Relaxed structures from a DFT study of the aqueous cleavage of the Si-Si bond of Si(SiH3)3-SiH3 (a cluster model of silicon) by F⁻; 3 further explicit waters

They can include metastable forms and fragments. Learned potentials proposed many of the starting structures.

The reactants' complex (1 F, 18 H, 3 O and 5 Si atoms, charge -1, singlet), relaxed in B3LYP-D4 in a continuum of water:
27
pbc="F F F"
Si 0.287 -3.634 0.566
Si 0.121 -1.319 0.235
Si -1.855 -0.888 -0.948
Si 1.993 -0.618 -0.988
Si 0.071 -0.278 2.333
F -0.091 1.622 -0.199
O 1.85 3.117 0.659
O -0.26 2.439 -2.661
O -2.208 2.795 0.745
H -0.872 -4.156 1.344
H 0.324 -4.367 -0.73
H 1.526 -3.986 1.316
H -1.583 -0.249 -2.262
H -2.58 -2.162 -1.225
H -2.78 -0.021 -0.174
H 2.889 -1.778 -1.266
H 1.608 -0.04 -2.3
H 2.795 0.382 -0.237
H 0.166 -1.299 3.416
H 1.214 0.654 2.51
H -1.196 0.466 2.546
H 1.119 2.518 0.338
H 2.636 2.552 0.669
H -0.688 1.723 -3.151
H -0.194 2.096 -1.728
H -2.887 2.107 0.801
H -1.405 2.322 0.393

The products' complex (1 F, 18 H, 3 O and 5 Si atoms, charge -1, singlet), relaxed in B3LYP-D4 in a continuum of water:
27
pbc="F F F"
Si -0.616 -1.882 -1.284
Si -0.178 0.311 -0.598
Si -0.523 1.952 -2.23
Si 1.679 0.627 0.782
Si -1.219 -1.652 2.874
F 1.456 -0.059 -1.977
O -1.315 3.15 1.631
O 3.442 -1.726 -1.915
O -1.438 0.637 0.579
H -1.875 -2.439 -0.704
H 0.481 -2.806 -0.884
H -0.754 -1.973 -2.765
H 0.635 2.886 -2.322
H -0.72 1.36 -3.583
H -1.726 2.799 -1.961
H 2.503 -0.611 0.859
H 1.327 0.995 2.184
H 2.558 1.71 0.261
H -1.088 -0.339 3.545
H -1.127 -2.722 3.903
H -0.119 -1.847 1.901
H -1.364 3.737 0.862
H -2.532 -1.761 2.197
H 2.672 -1.093 -1.919
H -1.388 2.239 1.251
H 3.574 -1.937 -0.98
H -2.344 0.443 0.296

An intermediate (1 F, 18 H, 3 O and 5 Si atoms, charge -1, singlet), relaxed in B3LYP-D4 in a continuum of water:
27
pbc="F F F"
Si -0.7 1.163 1.54
Si -0.52 -1.049 0.767
Si 0.126 -1.575 -1.435
Si 0.529 -2.464 2.326
Si 2.715 0.4 0.241
F -2.143 -1.538 0.765
O -3.322 -0.135 -1.557
O 1.11 2.182 -2.151
O -1.634 2.051 -1.828
H -2.121 1.605 1.481
H -0.274 1.2 2.966
H 0.13 2.129 0.783
H 1.508 -2.116 -1.466
H 0.027 -0.443 -2.385
H -0.793 -2.648 -1.912
H 1.111 -1.681 3.447
H -0.452 -3.428 2.902
H 1.614 -3.251 1.683
H 1.551 -0.414 0.875
H 3.05 1.127 1.542
H 3.734 -0.726 0.396
H -3.123 -0.602 -0.729
H -2.684 0.613 -1.596
H 1.655 1.652 -1.503
H 1.412 3.095 -2.028
H -0.648 2.074 -1.899
H -1.859 2.776 -1.227

A reactant or product on its own (12 H and 5 Si atoms, singlet), relaxed in B3LYP-D4 in a continuum of water:
17
pbc="F F F"
Si -1.645 -0.179 1.66
Si 0.002 0.001 0.002
Si -0.176 2.089 -1.051
Si 2.125 -0.21 0.975
Si -0.302 -1.699 -1.583
H -1.563 -1.501 2.335
H -2.999 -0.04 1.061
H -1.471 0.885 2.684
H 0.858 2.225 -2.111
H 0.011 3.185 -0.065
H -1.516 2.241 -1.677
H 2.344 0.861 1.983
H 2.256 -1.527 1.652
H 3.184 -0.105 -0.063
H -1.643 -1.584 -2.216
H 0.732 -1.605 -2.648
H -0.197 -3.035 -0.939
